Relaxed point defects in SrNb2O6 (Pbcn)

Each is one defect in a periodic cell, named by the atoms that it adds and removes. Nearby atoms may have rearranged, and its site needn't be the most stable one. Unless it was free, the lattice is the bulk crystal's, which may come from another functional.

Sr in place of one O atom (Nb32O95Sr17, charge +4), loosely relaxed in r2SCAN:
144
Lattice="0 -11.8508 0 0 -5.9254 10.5912 -15.4361 0 0" pbc="T T T"
O -6.12 -11.543 0.138
O -1.58 -8.581 0.147
O -6.188 -5.606 0.121
O -1.566 -2.703 0.155
O -9.135 -3.407 0.406
O -9.201 -9.474 0.624
O -14.013 -6.551 0.607
O -3.761 -9.725 0.671
O -3.994 -6.764 0.657
O -3.758 -3.826 0.673
O -3.94 -0.864 0.663
O -13.898 -0.572 0.812
Nb -12.931 -7.928 0.933
Nb -10.285 -4.674 0.868
Nb -12.786 -2.025 0.933
Nb -10.281 -10.846 1.008
Sr -0.173 -10.445 1.251
Sr -7.7 -7.511 1.291
Sr -0.08 -4.575 1.324
Sr -7.602 -1.576 1.286
Nb -5.123 -10.765 1.616
Nb -2.626 -7.791 1.598
Nb -5.141 -4.863 1.587
Nb -2.624 -1.929 1.601
O -11.732 -3.825 1.893
O -11.41 -12.846 1.984
O -11.777 -10.041 1.997
O -1.377 -12.537 2.067
O -6.298 -9.478 2.066
O -1.456 -6.508 2.08
O -6.278 -3.557 2.079
O -11.7 -7.399 2.448
O -9.441 -5.52 2.437
O -9.26 -11.593 2.525
O -13.898 -8.834 2.513
O -13.785 -2.492 2.646
O -6.13 -12.179 2.792
O -1.561 -9.199 2.765
O -6.184 -6.28 2.78
O -1.616 -3.377 2.827
O -9.042 -2.514 3.148
O -13.994 -5.324 3.192
Sr -13.222 -11.938 3.345
O -3.919 -11.033 3.302
O -9.076 -8.194 3.316
O -3.75 -8.098 3.302
O -3.999 -5.166 3.297
O -3.747 -2.149 3.323
Nb -10.133 -13.048 3.645
Nb -12.277 -9.051 3.704
Nb -12.859 -4.035 3.695
Nb -10.114 -6.79 3.751
Sr -0.038 -7.329 3.936
Sr -7.676 -10.278 3.967
Sr -7.602 -4.339 4.001
Sr -0.337 -13.483 4.075
Nb -2.559 -9.997 4.228
Nb -5.121 -7.058 4.235
Nb -5.112 -12.96 4.258
Nb -2.66 -4.176 4.283
O -11.487 -10.659 4.535
O -11.741 -13.775 4.557
O -1.289 -11.255 4.598
O -11.394 -4.996 4.604
O -6.286 -14.233 4.747
O -6.265 -8.359 4.716
O -1.48 -5.446 4.757
O -11.438 -7.813 4.958
O -13.663 -9.095 5.066
O -9.366 -12.185 5.184
O -9.152 -6.108 5.234
O -13.813 -3.356 5.233
O -6.132 -11.527 5.425
O -1.521 -8.593 5.426
O -6.141 -5.656 5.436
O -1.638 -14.649 5.517
O -14.005 -12.433 5.612
O -9.185 -3.405 5.827
O -3.947 -12.712 5.949
O -3.688 -9.779 5.945
O -9.124 -9.477 5.873
O -3.946 -6.82 5.938
O -14.046 -6.47 5.851
O -3.827 -3.845 5.948
Nb -10.326 -10.714 6.319
Nb -12.887 -13.711 6.354
Nb -10.287 -4.709 6.354
Nb -12.904 -7.691 6.485
Sr -7.679 -13.402 6.634
Sr -0.017 -10.448 6.559
Sr -7.631 -7.516 6.596
Sr -0.084 -4.583 6.645
Nb -2.638 -13.755 6.942
Nb -5.086 -10.767 6.881
Nb -2.579 -7.826 6.89
Nb -5.169 -4.86 6.916
O -11.713 -15.565 7.253
O -11.528 -12.668 7.262
O -1.422 -12.467 7.293
O -11.724 -9.689 7.272
O -6.341 -15.42 7.369
O -6.22 -9.453 7.351
O -11.543 -6.628 7.355
O -1.421 -6.549 7.41
O -13.885 -14.427 7.828
O -9.359 -11.474 7.837
O -9.325 -5.492 7.843
O -13.941 -8.54 7.864
O -1.581 -15.146 8.119
O -6.152 -12.165 8.068
O -1.56 -9.267 8.073
O -6.162 -6.279 8.094
O -14.012 -11.32 8.417
O -9.152 -8.273 8.408
O -9.174 -14.208 8.522
O -13.999 -5.38 8.5
O -3.772 -14 8.625
O -3.96 -11.052 8.602
O -3.727 -8.075 8.603
O -3.989 -5.108 8.606
Nb -12.843 -15.936 8.935
Nb -12.893 -10.014 8.911
Nb -10.277 -6.987 8.93
Nb -10.322 -12.911 8.956
Sr -7.641 -10.251 9.186
Sr -7.68 -16.198 9.302
Sr -0.09 -13.24 9.252
Sr -0.077 -7.309 9.345
Nb -2.65 -15.915 9.549
Nb -5.148 -12.935 9.545
Nb -2.595 -10.013 9.537
Nb -5.09 -7.039 9.536
O -11.478 -16.912 9.91
O -11.511 -10.986 9.898
O -11.675 -8.06 9.86
O -1.486 -17.219 10.018
O -6.309 -14.23 10.007
O -11.719 -13.941 9.951
O -1.443 -11.314 10.018
O -6.242 -8.338 10.011
O -13.915 -15.213 10.441
O -9.358 -12.155 10.484
O -13.879 -9.272 10.471
O -9.28 -6.285 10.454

Sr in place of one O atom (Nb32O95Sr17, charge +3, atomic moments summing to 0.9 μB), loosely relaxed in r2SCAN:
144
Lattice="0 -11.8508 0 0 -5.9254 10.5912 -15.4361 0 0" pbc="T T T"
O -6.12 -11.549 0.135
O -1.587 -8.575 0.144
O -6.185 -5.6 0.116
O -1.572 -2.697 0.151
O -9.13 -3.441 0.43
O -9.171 -9.482 0.615
O -14.055 -6.571 0.63
O -3.763 -9.73 0.671
O -3.995 -6.767 0.661
O -3.759 -3.829 0.673
O -3.943 -0.869 0.664
O -13.9 -0.556 0.815
Nb -10.283 -4.708 0.908
Nb -12.789 -2.016 0.95
Nb -10.264 -10.851 0.998
Nb -12.955 -7.943 0.95
Sr -0.161 -10.434 1.239
Sr -7.709 -7.509 1.288
Sr -0.075 -4.58 1.322
Sr -7.614 -1.59 1.287
Nb -5.121 -10.775 1.617
Nb -2.625 -7.792 1.604
Nb -5.141 -4.865 1.591
Nb -2.621 -1.928 1.604
O -11.742 -3.814 1.896
O -11.404 -12.836 1.98
O -11.746 -10.046 1.969
O -1.382 -12.53 2.069
O -6.289 -9.486 2.068
O -1.461 -6.51 2.093
O -6.279 -3.565 2.091
O -11.673 -7.314 2.369
O -9.239 -11.603 2.515
O -13.916 -8.85 2.499
O -9.434 -5.539 2.453
O -13.789 -2.474 2.647
O -6.125 -12.193 2.789
O -1.568 -9.21 2.761
O -6.172 -6.293 2.775
O -1.613 -3.373 2.824
O -14.002 -5.32 3.187
O -9.042 -2.511 3.154
Sr -13.2 -11.866 3.342
O -3.918 -11.035 3.303
O -9.005 -8.205 3.319
O -3.748 -8.098 3.307
O -3.994 -5.164 3.297
O -3.75 -2.152 3.325
Nb -10.132 -13.04 3.647
Nb -12.212 -8.996 3.668
Nb -10.159 -6.886 3.745
Nb -12.856 -4.036 3.691
Sr -0.013 -7.335 3.943
Sr -7.679 -10.283 3.967
Sr -7.644 -4.368 3.998
Sr -0.311 -13.481 4.07
Nb -2.558 -10.001 4.232
Nb -5.12 -7.061 4.24
Nb -5.12 -12.972 4.263
Nb -2.657 -4.17 4.283
O -11.74 -13.773 4.548
O -11.451 -10.644 4.518
O -1.291 -11.257 4.61
O -11.416 -4.991 4.602
O -6.292 -14.245 4.75
O -6.252 -8.366 4.729
O -1.479 -5.44 4.76
O -13.643 -9.024 5.084
O -11.432 -7.792 5.057
O -9.356 -12.187 5.183
O -9.173 -6.103 5.225
O -13.834 -3.34 5.213
O -6.13 -11.531 5.423
O -1.526 -8.588 5.423
O -6.139 -5.655 5.43
O -1.643 -14.632 5.511
O -13.998 -12.418 5.601
O -9.188 -3.411 5.832
O -3.693 -9.78 5.946
O -9.105 -9.484 5.883
O -3.944 -6.819 5.944
O -14.071 -6.431 5.864
O -3.825 -3.848 5.947
O -3.949 -12.715 5.951
Nb -12.887 -13.712 6.339
Nb -10.337 -10.702 6.311
Nb -10.278 -4.74 6.339
Sr -15.414 -10.427 6.549
Nb -12.933 -7.672 6.483
Sr -7.698 -13.408 6.637
Sr -7.66 -7.507 6.585
Sr -0.077 -4.569 6.649
Nb -2.629 -13.741 6.944
Nb -5.093 -10.765 6.882
Nb -2.576 -7.826 6.893
Nb -5.168 -4.863 6.912
O -11.721 -15.57 7.23
O -11.536 -12.671 7.255
O -1.417 -12.454 7.297
O -11.713 -9.699 7.302
O -6.337 -15.423 7.371
O -6.227 -9.454 7.355
O -11.557 -6.611 7.387
O -1.423 -6.548 7.416
O -13.896 -14.429 7.803
O -9.372 -11.486 7.827
O -9.313 -5.502 7.842
O -13.946 -8.545 7.877
O -1.587 -15.141 8.116
O -6.152 -12.17 8.064
O -1.562 -9.274 8.068
O -6.156 -6.291 8.086
O -14.015 -11.312 8.433
O -9.16 -8.28 8.405
O -9.181 -14.213 8.523
O -13.999 -5.377 8.5
O -3.77 -13.991 8.626
O -3.963 -11.048 8.601
O -3.726 -8.076 8.606
O -3.992 -5.103 8.606
Nb -12.828 -15.936 8.921
Nb -12.883 -10.011 8.931
Nb -10.29 -6.994 8.927
Nb -10.345 -12.925 8.959
Sr -7.672 -10.259 9.18
Sr -7.685 -16.201 9.297
Sr -0.072 -13.241 9.251
Sr -0.061 -7.304 9.351
Nb -2.653 -15.91 9.548
Nb -5.15 -12.932 9.546
Nb -2.595 -10.013 9.536
Nb -5.098 -7.046 9.536
O -11.463 -16.915 9.898
O -11.733 -13.961 9.93
O -11.529 -11.001 9.926
O -11.677 -8.068 9.87
O -1.492 -17.216 10.016
O -6.304 -14.232 10.008
O -1.451 -11.317 10.022
O -6.243 -8.349 10.013
O -13.929 -15.211 10.399
O -9.271 -6.299 10.446
O -9.361 -12.162 10.474
O -13.888 -9.257 10.481

Sr in place of one O atom (Nb32O95Sr17, charge +1, atomic moments summing to 0.9 μB), loosely relaxed in r2SCAN:
144
Lattice="0 -11.8508 0 0 -5.9254 10.5912 -15.4361 0 0" pbc="T T T"
O -6.122 -11.548 0.127
O -6.167 -5.585 0.113
O -1.587 -8.576 0.154
O -1.569 -2.69 0.152
O -9.151 -3.493 0.474
O -9.131 -9.491 0.578
O -3.772 -9.738 0.689
O -3.994 -6.784 0.674
O -14.06 -6.62 0.74
O -3.749 -3.84 0.689
O -3.94 -0.879 0.67
O -13.901 -0.542 0.826
Nb -10.251 -10.836 0.981
Nb -10.308 -4.79 0.988
Nb -12.767 -2.001 0.955
Nb -12.782 -7.869 1.072
Sr -0.075 -10.375 1.22
Sr -7.758 -7.486 1.313
Sr -0.054 -4.601 1.321
Sr -7.665 -1.624 1.29
Nb -5.14 -10.787 1.627
Nb -2.63 -7.808 1.62
Nb -5.14 -4.867 1.606
Nb -2.603 -1.918 1.613
O -11.36 -6.581 1.698
O -11.717 -9.933 1.885
O -11.746 -3.724 1.897
O -11.417 -12.771 1.985
O -1.37 -12.519 2.086
O -6.302 -9.494 2.082
O -1.48 -6.518 2.116
O -6.274 -3.573 2.117
O -9.246 -5.514 2.444
O -9.222 -11.595 2.492
O -13.884 -8.782 2.568
O -13.822 -2.44 2.645
O -6.123 -12.218 2.78
O -1.569 -9.24 2.767
O -6.143 -6.319 2.766
O -1.606 -3.378 2.832
O -9.202 -8.242 3.21
O -14.035 -5.299 3.198
O -9.055 -2.474 3.187
O -3.925 -11.037 3.315
O -3.75 -8.109 3.331
O -3.989 -5.165 3.318
O -3.738 -2.145 3.334
Sr -13.22 -11.889 3.385
Nb -10.401 -6.914 3.514
Nb -10.146 -12.994 3.666
Nb -12.227 -9.057 3.683
Nb -12.884 -4.001 3.672
Sr -15.427 -7.34 3.95
Sr -7.73 -10.262 3.964
Sr -7.698 -4.399 4.003
Sr -0.311 -13.487 4.098
Nb -2.56 -10.011 4.249
Nb -5.12 -12.976 4.272
Nb -5.131 -7.071 4.256
Nb -2.648 -4.174 4.297
O -11.742 -13.785 4.541
O -11.383 -10.784 4.491
O -11.461 -4.989 4.521
O -1.309 -11.272 4.658
O -6.289 -8.36 4.731
O -6.282 -14.255 4.756
O -1.472 -5.441 4.782
O -11.523 -7.762 5.022
O -9.316 -6.167 5.145
O -9.284 -12.191 5.169
O -13.719 -9.096 5.187
O -13.865 -3.327 5.203
O -6.124 -11.519 5.409
O -1.543 -8.582 5.427
O -6.152 -5.661 5.429
O -1.653 -14.632 5.533
O -13.995 -12.444 5.628
O -9.147 -9.467 5.844
O -9.184 -3.479 5.839
O -14.098 -6.438 5.88
O -3.945 -12.733 5.969
O -3.713 -9.783 5.958
O -3.953 -6.828 5.964
O -3.827 -3.877 5.956
Nb -10.348 -10.717 6.297
Nb -10.28 -4.84 6.272
Nb -12.86 -13.74 6.356
Nb -12.967 -7.717 6.453
Sr -7.758 -7.484 6.549
Sr -7.714 -13.436 6.631
Sr -15.388 -10.441 6.584
Sr -0.049 -4.566 6.672
Nb -5.125 -10.758 6.895
Nb -2.573 -7.831 6.912
Nb -5.166 -4.889 6.919
Nb -2.621 -13.741 6.983
O -11.747 -15.606 7.176
O -11.514 -12.674 7.232
O -11.72 -9.718 7.286
O -6.323 -15.44 7.382
O -1.398 -12.473 7.354
O -6.272 -9.459 7.361
O -11.573 -6.638 7.401
O -1.424 -6.551 7.444
O -13.898 -14.422 7.81
O -9.332 -11.506 7.763
O -9.29 -5.555 7.803
O -13.931 -8.537 7.925
O -1.597 -15.17 8.132
O -6.148 -12.193 8.056
O -1.571 -9.286 8.071
O -6.161 -6.327 8.076
O -9.184 -8.3 8.405
O -9.153 -14.23 8.501
O -14.01 -11.309 8.474
O -3.971 -11.04 8.61
O -3.735 -8.086 8.619
O -14.022 -5.325 8.558
O -3.994 -5.117 8.623
O -3.772 -13.995 8.653
Nb -12.803 -15.901 8.946
Nb -10.306 -6.992 8.915
Nb -10.309 -12.931 8.962
Nb -12.859 -10.008 8.955
Sr -7.745 -10.266 9.213
Sr -7.709 -16.214 9.276
Sr -15.418 -13.247 9.332
Sr -0.021 -7.288 9.38
Nb -2.596 -10.021 9.548
Nb -5.116 -7.061 9.545
Nb -2.651 -15.927 9.573
Nb -5.167 -12.936 9.56
O -11.427 -16.929 9.877
O -11.676 -13.971 9.876
O -11.484 -10.983 9.88
O -11.694 -8.054 9.871
O -6.321 -14.232 10.028
O -1.452 -11.326 10.031
O -6.251 -8.365 10.035
O -1.482 -17.216 10.06
O -13.822 -15.173 10.44
O -9.271 -12.133 10.392
O -9.259 -6.299 10.43
O -13.88 -9.255 10.508

Sr in place of one Nb atom (Nb31O96Sr17, charge -3), loosely relaxed in r2SCAN:
144
Lattice="0 -11.8508 0 0 -5.9254 10.5912 -15.4361 0 0" pbc="T T T"
O -6.149 -11.528 0.121
O -1.624 -8.504 0.093
O -6.146 -5.576 0.131
O -1.587 -2.62 0.112
O -13.946 -6.404 0.422
O -13.965 -0.557 0.433
O -9.035 -9.501 0.55
O -9.132 -3.56 0.564
O -3.771 -9.759 0.679
O -3.981 -6.776 0.701
O -3.759 -3.835 0.664
O -4.01 -0.882 0.678
Nb -10.298 -10.733 0.975
Nb -12.887 -7.774 1.02
Nb -10.32 -4.836 1.046
Nb -12.841 -1.794 1.084
Sr -15.4 -10.468 1.334
Sr -15.377 -4.55 1.326
Sr -7.776 -1.577 1.316
Sr -7.749 -7.523 1.351
O -11.656 -9.584 1.549
Nb -5.146 -10.781 1.617
Nb -2.575 -7.799 1.628
Nb -5.137 -4.838 1.623
Nb -2.625 -1.904 1.615
O -11.488 -12.61 2.029
O -11.479 -6.73 1.981
O -11.649 -3.783 1.994
O -1.549 -12.421 2.077
O -6.293 -9.487 2.107
O -1.425 -6.508 2.112
O -6.284 -3.539 2.104
O -14.017 -8.402 2.343
O -9.322 -11.484 2.532
O -9.268 -5.593 2.505
O -13.869 -2.653 2.493
O -6.157 -12.229 2.77
O -1.641 -9.256 2.759
O -6.151 -6.276 2.774
O -1.602 -3.342 2.757
O -14.407 -11.456 3.076
O -9.197 -8.329 3.203
O -13.984 -5.338 3.202
O -9.113 -2.378 3.213
O -4.012 -11.017 3.334
O -3.784 -8.031 3.326
O -3.979 -5.088 3.334
O -3.77 -2.139 3.343
Sr -12.766 -10.1 3.65
Nb -10.343 -7.007 3.68
Nb -12.818 -4.04 3.69
Nb -10.239 -12.897 3.761
Sr -15.431 -13.219 3.943
Sr -7.751 -10.29 3.991
Sr -15.392 -7.298 4.01
Sr -7.758 -4.341 3.976
Nb -5.144 -12.952 4.271
Nb -2.633 -9.985 4.265
Nb -5.15 -7.019 4.271
Nb -2.594 -4.061 4.265
O -11.639 -14.063 4.586
O -11.442 -5.086 4.603
O -6.307 -8.31 4.749
O -11.625 -7.934 4.748
O -6.281 -14.249 4.772
O -1.546 -11.295 4.804
O -1.436 -5.344 4.757
O -11.307 -11.396 4.881
O -9.04 -12.235 5.143
O -9.25 -6.238 5.129
O -13.856 -3.275 5.143
O -14.029 -8.961 5.332
O -1.611 -14.477 5.428
O -6.11 -11.491 5.42
O -1.629 -8.526 5.392
O -6.149 -5.575 5.419
O -13.948 -12.396 5.839
O -9.137 -9.51 5.854
O -13.989 -6.33 5.87
O -9.133 -3.553 5.878
O -3.98 -12.712 5.988
O -3.78 -9.717 5.988
O -3.982 -6.773 5.985
O -3.767 -3.828 5.976
Nb -12.777 -13.689 6.276
Nb -12.944 -7.741 6.306
Nb -10.294 -4.863 6.34
Nb -10.289 -10.818 6.391
Sr -15.409 -10.473 6.551
Sr -7.781 -7.525 6.616
Sr -15.416 -4.474 6.612
Sr -7.698 -13.472 6.679
Nb -2.595 -13.721 6.92
Nb -5.136 -10.759 6.93
Nb -2.591 -7.799 6.907
Nb -5.125 -4.859 6.913
O -11.674 -15.648 7.224
O -11.415 -12.729 7.303
O -11.632 -9.764 7.335
O -11.428 -6.72 7.29
O -6.266 -15.416 7.419
O -1.429 -12.438 7.401
O -6.297 -9.472 7.413
O -1.431 -6.507 7.378
O -13.839 -14.444 7.739
O -9.206 -11.608 7.833
O -9.221 -5.611 7.78
O -1.568 -9.244 8.048
O -13.74 -8.43 7.962
O -1.6 -15.167 8.066
O -6.122 -12.198 8.089
O -6.141 -6.309 8.06
O -9.117 -14.3 8.532
O -14.023 -11.204 8.457
O -9.162 -8.325 8.501
O -14.032 -5.289 8.485
O -3.766 -13.973 8.628
O -3.948 -11.01 8.624
O -3.752 -8.059 8.623
O -3.975 -5.099 8.626
Nb -12.83 -15.871 8.95
Nb -10.271 -12.992 9.005
Nb -12.834 -9.961 9.009
Nb -10.35 -7.026 8.951
Sr -15.379 -13.226 9.246
Sr -7.718 -16.244 9.26
Sr -7.753 -10.285 9.276
Sr -15.426 -7.29 9.269
Nb -2.606 -15.909 9.564
Nb -5.125 -12.95 9.587
Nb -2.565 -9.987 9.554
Nb -5.144 -7.05 9.558
O -11.434 -16.946 9.803
O -11.7 -13.977 9.819
O -11.438 -11.01 9.926
O -1.459 -17.203 10.031
O -1.415 -11.277 10.045
O -6.303 -8.333 10.048
O -11.63 -8.036 10.013
O -6.283 -14.24 10.057
O -13.906 -15.089 10.364
O -9.272 -6.247 10.412
O -9.274 -12.214 10.488
O -13.827 -9.221 10.503

Sr in place of one Nb atom (Nb31O96Sr17, charge -2, atomic moments summing to 0.8 μB), loosely relaxed in r2SCAN:
144
Lattice="0 -11.8508 0 0 -5.9254 10.5912 -15.4361 0 0" pbc="T T T"
O -6.141 -11.515 0.128
O -1.613 -8.506 0.11
O -6.151 -5.575 0.131
O -1.582 -2.616 0.126
O -9.031 -9.497 0.545
O -13.961 -6.414 0.451
O -9.146 -3.557 0.571
O -13.997 -0.524 0.568
O -3.766 -9.744 0.68
O -3.98 -6.763 0.695
O -3.758 -3.82 0.677
O -3.992 -0.867 0.678
Nb -10.284 -10.731 0.971
Nb -12.894 -7.782 1.021
Nb -10.328 -4.835 1.055
Nb -12.838 -1.819 1.116
Sr -0.018 -10.385 1.257
Sr -7.745 -7.518 1.35
Sr -15.386 -4.549 1.328
Sr -7.772 -1.574 1.319
Nb -5.137 -10.772 1.625
O -11.657 -9.596 1.559
Nb -2.588 -7.781 1.628
Nb -5.14 -4.835 1.623
Nb -2.615 -1.886 1.617
O -11.467 -12.667 2.037
O -11.496 -6.741 1.991
O -11.671 -3.777 1.995
O -1.504 -12.417 2.086
O -6.284 -9.479 2.115
O -1.436 -6.492 2.114
O -6.291 -3.541 2.105
O -14.033 -8.468 2.336
O -9.344 -11.472 2.548
O -9.284 -5.593 2.513
O -13.887 -2.683 2.503
O -6.146 -12.217 2.774
O -14.142 -11.712 2.773
O -1.609 -9.234 2.765
O -6.144 -6.278 2.778
O -1.587 -3.322 2.776
O -9.199 -8.33 3.198
O -13.989 -5.354 3.211
O -9.1 -2.378 3.226
O -3.971 -11.013 3.332
O -3.77 -8.041 3.332
O -3.974 -5.088 3.329
O -3.761 -2.132 3.338
Sr -12.716 -10.072 3.655
Nb -10.346 -7.015 3.685
Nb -12.825 -4.06 3.701
Nb -10.232 -12.909 3.771
Sr -0.046 -13.308 3.95
Sr -7.746 -10.285 3.996
Sr -15.4 -7.298 4
Sr -7.753 -4.35 3.979
Nb -5.138 -12.951 4.273
Nb -2.597 -9.983 4.266
Nb -5.145 -7.027 4.274
Nb -2.599 -4.069 4.268
O -11.636 -14.075 4.598
O -11.45 -5.105 4.607
O -1.415 -11.257 4.74
O -11.636 -7.971 4.732
O -6.277 -14.247 4.769
O -6.304 -8.313 4.758
O -1.437 -5.346 4.762
O -11.334 -11.413 4.895
O -9.262 -6.251 5.137
O -13.869 -3.265 5.138
O -9.052 -12.222 5.155
O -14.035 -9.004 5.3
O -1.603 -14.484 5.437
O -6.105 -11.492 5.421
O -1.618 -8.521 5.408
O -6.146 -5.581 5.418
O -13.958 -12.35 5.709
O -9.16 -9.505 5.849
O -13.995 -6.36 5.871
O -9.137 -3.559 5.874
O -3.963 -12.709 5.979
O -3.752 -9.742 5.981
O -3.977 -6.774 5.986
O -3.761 -3.825 5.976
Nb -12.796 -13.643 6.244
Nb -12.952 -7.772 6.303
Nb -10.302 -4.863 6.338
Nb -10.298 -10.816 6.396
Sr -15.416 -10.445 6.625
Sr -7.783 -7.528 6.626
Sr -15.415 -4.488 6.622
Sr -7.699 -13.473 6.676
Nb -2.592 -13.718 6.925
Nb -5.128 -10.753 6.926
Nb -2.585 -7.788 6.921
Nb -5.126 -4.859 6.909
O -11.68 -15.646 7.214
O -11.446 -12.72 7.31
O -11.651 -9.756 7.334
O -11.452 -6.742 7.285
O -6.267 -15.414 7.412
O -1.426 -12.428 7.387
O -6.293 -9.47 7.41
O -1.422 -6.503 7.402
O -13.832 -14.407 7.709
O -9.227 -11.599 7.841
O -9.247 -5.613 7.788
O -13.79 -8.463 7.935
O -1.588 -15.153 8.076
O -6.125 -12.196 8.081
O -1.576 -9.229 8.069
O -6.144 -6.3 8.064
O -9.137 -14.297 8.528
O -14.003 -11.226 8.471
O -9.187 -8.328 8.507
O -14.021 -5.281 8.504
O -3.761 -13.971 8.632
O -3.954 -11.007 8.63
O -3.759 -8.051 8.627
O -3.974 -5.094 8.623
Nb -12.818 -15.852 8.935
Nb -10.368 -7.023 8.949
Nb -10.283 -12.988 9.005
Nb -12.838 -9.956 9.014
Sr -15.387 -13.22 9.246
Sr -7.715 -16.244 9.253
Sr -7.755 -10.278 9.279
Sr -15.407 -7.275 9.305
Nb -2.62 -15.894 9.558
Nb -5.132 -12.942 9.58
Nb -2.577 -9.981 9.567
Nb -5.145 -7.04 9.562
O -11.439 -16.928 9.802
O -11.711 -13.972 9.835
O -11.455 -10.995 9.94
O -1.46 -17.183 10.031
O -6.288 -14.234 10.05
O -1.421 -11.272 10.044
O -11.67 -8.012 10.015
O -6.307 -8.323 10.052
O -13.919 -15.074 10.344
O -9.287 -6.251 10.418
O -9.294 -12.212 10.492
O -13.847 -9.194 10.497

Nb in place of one O atom (Nb33O95Sr16, charge +1), loosely relaxed in r2SCAN:
144
Lattice="0 -11.8508 0 0 -5.9254 10.5912 -15.4361 0 0" pbc="T T T"
O -6.139 -11.522 0.118
O -1.584 -8.57 0.144
O -6.165 -5.594 0.123
O -1.578 -2.671 0.132
O -9.098 -9.401 0.505
O -9.194 -3.514 0.516
O -14.041 -6.525 0.575
O -3.758 -9.744 0.681
O -3.989 -6.775 0.675
O -3.76 -3.824 0.674
O -3.979 -0.869 0.656
Nb -10.235 -10.719 0.969
Nb -12.839 -7.797 0.986
Nb -10.337 -4.788 1.029
O -13.991 -0.561 0.954
Nb -12.753 -1.921 1.078
Sr -0.06 -10.456 1.325
Sr -7.708 -7.485 1.301
Sr -0.053 -4.551 1.293
Sr -7.687 -1.568 1.287
Nb -5.143 -10.766 1.612
Nb -2.611 -7.801 1.61
Nb -5.142 -4.851 1.606
Nb -2.646 -1.921 1.589
O -11.357 -12.437 1.856
O -11.609 -9.606 1.904
O -11.754 -3.735 1.973
O -1.486 -12.469 2.061
O -6.286 -9.465 2.088
O -11.563 -6.771 2.057
O -1.454 -6.509 2.087
O -6.29 -3.55 2.079
O -13.944 -8.707 2.434
O -9.122 -11.443 2.454
O -9.335 -5.565 2.505
O -6.123 -12.207 2.771
O -1.589 -9.219 2.781
O -6.156 -6.274 2.78
O -1.604 -3.348 2.803
O -13.833 -2.465 2.829
O -9.175 -2.432 3.095
O -9.117 -8.272 3.194
O -14.071 -5.348 3.164
O -3.969 -11.006 3.322
O -3.761 -8.06 3.329
O -3.983 -5.124 3.317
O -3.751 -2.142 3.323
Nb -12.776 -12.531 3.495
Nb -10.131 -12.829 3.603
Nb -12.677 -9.696 3.625
Nb -10.275 -6.991 3.688
Nb -12.885 -4.125 3.72
Sr -0.015 -7.348 3.95
Sr -0.328 -13.325 4.024
Sr -7.668 -10.238 4.012
Sr -7.725 -4.331 3.959
Nb -5.122 -12.962 4.261
Nb -2.625 -9.961 4.26
Nb -5.126 -7.015 4.265
Nb -2.61 -4.14 4.28
O -11.488 -11.085 4.569
O -11.472 -5.123 4.616
O -6.294 -14.24 4.737
O -11.604 -13.907 4.722
O -1.431 -11.243 4.711
O -11.567 -8.162 4.683
O -6.276 -8.305 4.761
O -1.455 -5.43 4.764
O -13.869 -9.194 5.105
O -9.193 -12.107 5.178
O -9.271 -6.231 5.157
O -13.773 -3.445 5.278
O -6.111 -11.523 5.425
O -1.578 -8.545 5.427
O -6.152 -5.591 5.421
O -1.599 -14.61 5.495
O -13.966 -12.491 5.52
O -9.191 -9.432 5.847
O -13.979 -6.516 5.809
O -9.164 -3.509 5.825
O -3.942 -12.73 5.959
O -3.755 -9.735 5.976
O -3.953 -6.773 5.975
O -3.786 -3.833 5.957
Nb -12.819 -13.757 6.336
Nb -10.316 -10.754 6.309
Nb -10.31 -4.801 6.324
Nb -12.857 -7.814 6.352
Sr -7.71 -13.428 6.618
Sr -15.413 -10.485 6.566
Sr -7.722 -7.489 6.611
Sr -0.025 -4.601 6.655
Nb -2.616 -13.761 6.941
Nb -5.13 -10.756 6.916
Nb -2.577 -7.801 6.921
Nb -5.143 -4.848 6.908
O -11.469 -6.757 7.24
O -11.692 -15.617 7.255
O -11.526 -12.655 7.287
O -1.404 -12.483 7.331
O -11.73 -9.745 7.255
O -6.288 -15.394 7.383
O -6.301 -9.472 7.378
O -1.4 -6.549 7.456
O -13.881 -14.453 7.82
O -9.338 -11.469 7.831
O -13.891 -8.52 7.823
O -9.295 -5.549 7.788
O -1.582 -15.183 8.108
O -6.156 -12.191 8.071
O -1.578 -9.279 8.052
O -6.156 -6.276 8.067
O -9.175 -14.196 8.49
O -14.032 -11.26 8.48
O -9.151 -8.288 8.483
O -13.989 -5.375 8.535
O -3.752 -13.986 8.633
O -3.977 -11.034 8.617
O -3.75 -8.073 8.616
O -3.972 -5.107 8.617
Nb -10.314 -6.998 8.949
Nb -12.855 -15.893 8.967
Nb -10.323 -12.902 8.968
Nb -12.877 -9.964 8.983
Sr -7.699 -16.194 9.247
Sr -0.026 -13.254 9.272
Sr -7.725 -10.262 9.259
Sr -15.398 -7.306 9.381
Nb -2.593 -10.002 9.535
Nb -5.127 -7.033 9.536
Nb -2.609 -15.937 9.572
Nb -5.136 -12.941 9.553
O -11.429 -16.862 9.878
O -11.725 -13.921 9.907
O -11.516 -10.981 9.946
O -11.684 -8.008 9.866
O -6.287 -14.238 10.023
O -1.455 -11.31 10.018
O -6.283 -8.326 10.014
O -1.438 -17.219 10.056
O -13.876 -15.169 10.449
O -9.265 -6.222 10.42
O -9.342 -12.162 10.481
O -13.875 -9.206 10.492
